Relaxed structures: P-6m2 MoP(10-10) on Pmn21 Cu2CdSiS4(010)

10 cells of MoP(10-10) on 2 of Cu2CdSiS4(010), with [1-210] along [001]; the film is strained by −3.6% and −4.7% in the plane and +3.3% along its normal. The learned potential PET-MAD placed the film on the substrate, for up to three pairs of terminations. DFT then relaxed up to 6 Å on each side of the interface, with the rest of the substrate held and the rest of the film rigid, and the same atoms of each slab alone.

The interface (16 Cd, 32 Cu, 50 Mo, 50 P, 64 S and 16 Si atoms), relaxed in r2SCAN+rVV10:
228
Lattice="6.2235 0 0 0 15.1585 0 0 0 51.84" pbc="T T F"
S 0.816 1.709 6.77
S 0.82 5.879 6.768
S 0.816 9.288 6.77
S 0.82 13.458 6.768
S 4.141 -0.001 7.518
Cu 2.896 1.845 7.51
Cu 2.897 5.731 7.515
S 4.141 7.578 7.518
Cu 2.896 9.424 7.51
Cu 2.897 13.31 7.515
Si 0.065 0.003 7.789
Si 0.065 7.583 7.789
Cd 0.116 3.796 8.023
Cd 0.116 11.375 8.023
S 3.764 3.788 8.178
S 3.764 11.368 8.178
S 0.582 0.005 9.896
Cd 3.135 0.001 9.928
S 0.582 7.584 9.896
Cd 3.135 7.58 9.928
Si 3.155 3.791 10.235
Si 3.155 11.37 10.235
S 1.025 3.792 10.404
S 1.025 11.371 10.404
Cu 0.011 1.859 11.085
Cu 0.01 5.728 11.083
Cu 0.011 9.439 11.085
Cu 0.01 13.307 11.083
S 3.961 2.068 11.215
S 3.96 5.515 11.213
S 3.961 9.648 11.215
S 3.96 13.094 11.213
S 0.84 1.698 13.236
S 0.84 5.881 13.236
S 0.84 9.278 13.236
S 0.84 13.46 13.236
Cu 3.109 1.911 13.345
Cu 3.109 5.668 13.345
Cu 3.109 9.49 13.345
Cu 3.109 13.248 13.345
S 4.133 0 14.076
S 4.133 7.579 14.076
Si 0.042 0 14.261
Si 0.042 7.579 14.261
Cd 0.018 3.79 14.449
Cd 0.018 11.369 14.449
S 3.707 3.79 14.52
S 3.707 11.369 14.52
S 0.595 0 16.33
S 0.595 7.579 16.33
Cd 3.13 0 16.401
Cd 3.13 7.579 16.401
Si 3.154 3.79 16.589
Si 3.154 11.369 16.589
S 1.022 3.79 16.774
S 1.022 11.369 16.774
Cu 6.221 1.879 17.505
Cu 6.221 5.7 17.505
Cu 6.221 9.458 17.505
Cu 6.221 13.28 17.505
S 3.952 2.091 17.614
S 3.952 5.488 17.614
S 3.952 9.67 17.614
S 3.952 13.067 17.614
S 0.84 1.698 19.651
S 0.84 5.881 19.651
S 0.84 9.278 19.651
S 0.84 13.46 19.651
Cu 3.109 1.911 19.76
Cu 3.109 5.668 19.76
Cu 3.109 9.49 19.76
Cu 3.109 13.248 19.76
S 4.133 0 20.491
S 4.133 7.579 20.491
Si 0.042 0 20.676
Si 0.042 7.579 20.676
Cd 0.018 3.79 20.864
S 3.707 3.79 20.935
Cd 0.018 11.369 20.864
S 3.707 11.369 20.935
S 0.595 0 22.745
S 0.595 7.579 22.745
Cd 3.13 0 22.816
Cd 3.13 7.579 22.816
Si 3.154 3.79 23.004
Si 3.154 11.369 23.004
S 1.022 3.79 23.189
S 1.022 11.369 23.189
Cu 6.221 1.879 23.92
Cu 6.221 5.7 23.92
Cu 6.221 9.458 23.92
Cu 6.221 13.28 23.92
S 3.952 2.091 24.029
S 3.952 5.488 24.029
S 3.952 9.67 24.029
S 3.952 13.067 24.029
S 0.864 1.602 26.033
Cu 3.106 1.862 26.144
S 0.851 5.84 26.052
S 0.841 9.192 26.126
S 0.826 13.356 26.103
Cu 3.11 5.649 26.159
Cu 3.119 9.368 26.168
Cu 3.092 13.227 26.159
S 4.159 15.128 26.834
S 4.142 7.495 26.986
Cd 0.027 3.72 27.134
Si 0.056 15.08 27.09
Si 0.057 7.488 27.179
S 3.734 11.321 27.187
S 3.726 3.735 27.266
Cd 0.049 11.256 27.414
Cd 3.131 14.976 29.123
S 0.635 15.124 29.172
Si 3.161 3.65 29.311
S 0.616 7.402 29.263
Si 3.365 11.3 29.292
Cd 3.115 7.555 29.356
S 1.034 3.643 29.451
S 1.234 11.275 29.684
S 4.363 9.614 30.046
S 4.212 13.007 30.187
S 3.974 1.934 30.291
S 3.979 5.325 30.347
Cu 0.027 1.838 30.412
Cu 0.046 5.432 30.456
Cu 0.251 13.261 30.526
Cu 0.233 9.614 31.122
P 0.4 1.89 32.623
P 0.398 5.003 32.659
P 0.408 14.005 32.681
P 0.4 7.989 32.775
P 3.506 7.971 32.779
P 3.504 14.052 32.846
P 3.518 1.921 32.871
P 3.522 4.937 32.853
P 0.377 11.021 32.91
P 3.498 11.031 32.851
Mo 1.926 0.409 33.889
Mo 5.089 0.397 33.892
Mo 1.92 3.439 33.86
Mo 5.107 3.44 33.887
Mo 1.953 6.463 33.906
Mo 5.071 6.474 33.917
Mo 1.969 9.493 33.941
Mo 1.952 12.54 33.943
Mo 5.045 9.491 33.968
Mo 5.058 12.535 33.966
P 1.954 1.929 35.753
P 5.069 1.923 35.763
P 1.954 4.93 35.758
P 5.069 4.935 35.77
P 1.951 7.962 35.783
P 5.067 7.961 35.797
P 1.951 11.016 35.793
P 5.064 11.015 35.807
P 1.95 14.069 35.783
P 5.069 14.069 35.792
Mo 0.4 0.411 36.794
Mo 3.509 0.411 36.794
Mo 0.401 3.43 36.789
Mo 3.512 3.431 36.794
Mo 0.401 6.455 36.799
Mo 3.508 6.454 36.791
Mo 0.399 9.493 36.802
Mo 3.506 9.491 36.787
Mo 0.398 12.535 36.802
Mo 3.507 12.536 36.797
P 0.397 1.917 38.687
P 3.509 1.917 38.687
P 0.397 4.949 38.687
P 3.509 4.949 38.687
P 0.397 7.98 38.687
P 3.509 7.98 38.687
P 0.397 11.012 38.687
P 3.509 11.012 38.687
P 0.397 14.044 38.687
P 3.509 14.044 38.687
Mo 1.953 0.403 39.683
Mo 5.065 0.403 39.683
Mo 1.953 3.434 39.683
Mo 5.065 3.434 39.683
Mo 1.953 6.466 39.683
Mo 5.065 6.466 39.683
Mo 1.953 9.498 39.683
Mo 5.065 9.498 39.683
Mo 1.953 12.529 39.683
Mo 5.065 12.529 39.683
P 1.953 1.919 41.567
P 5.065 1.919 41.567
P 1.953 4.951 41.567
P 5.065 4.951 41.567
P 1.953 7.982 41.567
P 5.065 7.982 41.567
P 1.953 11.014 41.567
P 5.065 11.014 41.567
P 1.953 14.046 41.567
P 5.065 14.046 41.567
Mo 0.397 0.405 42.563
Mo 3.509 0.405 42.563
Mo 0.397 3.437 42.563
Mo 3.509 3.437 42.563
Mo 0.397 6.468 42.563
Mo 3.509 6.468 42.563
Mo 0.397 9.5 42.563
Mo 3.509 9.5 42.563
Mo 0.397 12.532 42.563
Mo 3.509 12.532 42.563
P 0.396 1.92 44.473
P 3.507 1.92 44.473
P 0.396 4.952 44.473
P 3.507 4.952 44.473
P 0.396 7.983 44.473
P 3.507 7.983 44.473
P 0.396 11.015 44.473
P 3.507 11.015 44.473
P 0.396 14.047 44.473
P 3.507 14.047 44.473
Mo 1.95 0.406 45.295
Mo 5.062 0.406 45.295
Mo 1.95 3.437 45.295
Mo 5.062 3.437 45.295
Mo 1.95 6.469 45.295
Mo 5.062 6.469 45.295
Mo 1.95 9.501 45.295
Mo 5.062 9.501 45.295
Mo 1.95 12.533 45.295
Mo 5.062 12.533 45.295

The strained slab of P-6m2 MoP(10-10) alone (50 Mo and 50 P atoms), relaxed in r2SCAN+rVV10:
100
Lattice="6.2235 0 0 0 15.1585 0 0 0 25.6" pbc="T T F"
P 0.556 1.618 6.563
P 3.668 1.617 6.564
P 0.556 4.65 6.564
P 3.668 4.649 6.564
P 0.556 7.681 6.564
P 3.668 7.681 6.563
P 0.556 10.713 6.563
P 3.668 10.713 6.564
P 0.556 13.745 6.563
P 3.668 13.744 6.564
Mo 2.112 0.102 7.687
Mo 5.224 0.102 7.687
Mo 2.112 3.133 7.687
Mo 5.224 3.133 7.687
Mo 2.112 6.165 7.687
Mo 5.224 6.165 7.687
Mo 2.112 9.197 7.687
Mo 5.224 9.197 7.687
Mo 2.112 12.229 7.687
Mo 5.224 12.229 7.687
P 2.112 1.617 9.542
P 5.223 1.617 9.542
P 2.112 4.649 9.542
P 5.223 4.649 9.542
P 2.112 7.681 9.542
P 5.223 7.681 9.542
P 2.112 10.713 9.542
P 5.223 10.713 9.542
P 2.112 13.744 9.542
P 5.223 13.744 9.542
Mo 0.556 0.102 10.555
Mo 3.667 0.102 10.555
Mo 0.556 3.133 10.555
Mo 3.667 3.133 10.555
Mo 0.556 6.165 10.555
Mo 3.667 6.165 10.555
Mo 0.556 9.197 10.555
Mo 3.667 9.197 10.555
Mo 0.556 12.229 10.555
Mo 3.667 12.229 10.555
P 0.556 1.617 12.447
P 3.668 1.617 12.447
P 0.556 4.649 12.447
P 3.668 4.649 12.447
P 0.556 7.681 12.447
P 3.668 7.681 12.447
P 0.556 10.712 12.447
P 3.668 10.712 12.447
P 0.556 13.744 12.447
P 3.668 13.744 12.447
Mo 2.112 0.103 13.443
Mo 5.223 0.103 13.443
Mo 2.112 3.135 13.443
Mo 5.223 3.135 13.443
Mo 2.112 6.166 13.443
Mo 5.223 6.166 13.443
Mo 2.112 9.198 13.443
Mo 5.223 9.198 13.443
Mo 2.112 12.23 13.443
Mo 5.223 12.23 13.443
P 2.112 1.619 15.326
P 5.223 1.619 15.326
P 2.112 4.651 15.326
P 5.223 4.651 15.326
P 2.112 7.683 15.326
P 5.223 7.683 15.326
P 2.112 10.714 15.326
P 5.223 10.714 15.326
P 2.112 13.746 15.326
P 5.223 13.746 15.326
Mo 0.556 0.105 16.322
Mo 3.668 0.105 16.322
Mo 0.556 3.137 16.322
Mo 3.668 3.137 16.322
Mo 0.556 6.169 16.322
Mo 3.668 6.169 16.322
Mo 0.556 9.2 16.322
Mo 3.668 9.2 16.322
Mo 0.556 12.232 16.322
Mo 3.668 12.232 16.322
P 0.554 1.62 18.233
P 3.666 1.62 18.233
P 0.554 4.652 18.233
P 3.666 4.652 18.233
P 0.554 7.684 18.233
P 3.666 7.684 18.233
P 0.554 10.715 18.233
P 3.666 10.715 18.233
P 0.554 13.747 18.233
P 3.666 13.747 18.233
Mo 2.109 0.106 19.055
Mo 5.221 0.106 19.055
Mo 2.109 3.138 19.055
Mo 5.221 3.138 19.055
Mo 2.109 6.17 19.055
Mo 5.221 6.17 19.055
Mo 2.109 9.201 19.055
Mo 5.221 9.201 19.055
Mo 2.109 12.233 19.055
Mo 5.221 12.233 19.055
